Relaxed crystal structures

Cs3Ca2Br7 (I4/mmm), relaxed in r2SCAN+rVV10:
{"group": "I4/mmm", "cell": {"a": 5.637, "c": 29.051}, "sites": [["Ca", "4e", 0, 0, 0.0987], ["Cs", "2b", 0, 0, 0.5], ["Cs", "4e", 0, 0, 0.3186], ["Br", "2a", 0, 0, 0], ["Br", "8g", 0, 0.5, 0.0946], ["Br", "4e", 0, 0, 0.1964]]}

Cs4Rb2Br3Cl3 (I4/mmm), relaxed in r2SCAN+rVV10:
{"group": "I4/mmm", "cell": {"a": 5.816, "c": 24.758}, "sites": [["Cs", "8g", 0, 0.5, 0.0853], ["Rb", "4d", 0, 0.5, 0.25], ["Br", "2a", 0, 0, 0], ["Br", "4e", 0, 0, 0.3279], ["Cl", "2b", 0, 0, 0.5], ["Cl", "4e", 0, 0, 0.1703]]}

Cs4Br2ClF (I4/mmm), relaxed in r2SCAN+rVV10:
{"group": "I4/mmm", "cell": {"a": 5.744, "c": 16.475}, "sites": [["Cs", "8g", 0, 0.5, 0.1154], ["F", "2a", 0, 0, 0], ["Cl", "2b", 0, 0, 0.5], ["Br", "4e", 0, 0, 0.2494]]}

Cs3Rb2Br2Cl3 (I4/mmm), relaxed in r2SCAN+rVV10:
{"group": "I4/mmm", "cell": {"a": 5.772, "c": 40.93}, "sites": [["Cs", "8g", 0, 0.5, 0.0498], ["Rb", "8g", 0, 0.5, 0.15], ["Cs", "4d", 0, 0.5, 0.25], ["Cl", "2a", 0, 0, 0], ["Cl", "2b", 0, 0, 0.5], ["Br", "4e", 0, 0, 0.1027], ["Cl", "4e", 0, 0, 0.1984], ["Br", "4e", 0, 0, 0.3028], ["Cl", "4e", 0, 0, 0.3984]]}

Cs3Rb2Br2Cl3 (P4/mmm), relaxed in r2SCAN+rVV10:
{"group": "P4/mmm", "cell": {"a": 4.07, "c": 20.534}, "sites": [["Cs", "1a", 0, 0, 0], ["Br", "2h", 0.5, 0.5, 0.1072], ["Cs", "2g", 0, 0, 0.2147], ["Cl", "2h", 0.5, 0.5, 0.3148], ["Rb", "2g", 0, 0, 0.4069], ["Cl", "1d", 0.5, 0.5, 0.5]]}

Cs3Rb2Br2Cl3 (I4/mmm), relaxed in r2SCAN+rVV10:
{"group": "I4/mmm", "cell": {"a": 4.868, "c": 34.586}, "sites": [["Cs", "2a", 0, 0, 0], ["Br", "4e", 0, 0, 0.1014], ["Cs", "4e", 0, 0, 0.2029], ["Cl", "4e", 0, 0, 0.3039], ["Rb", "4e", 0, 0, 0.4008], ["Cl", "2b", 0, 0, 0.5]]}
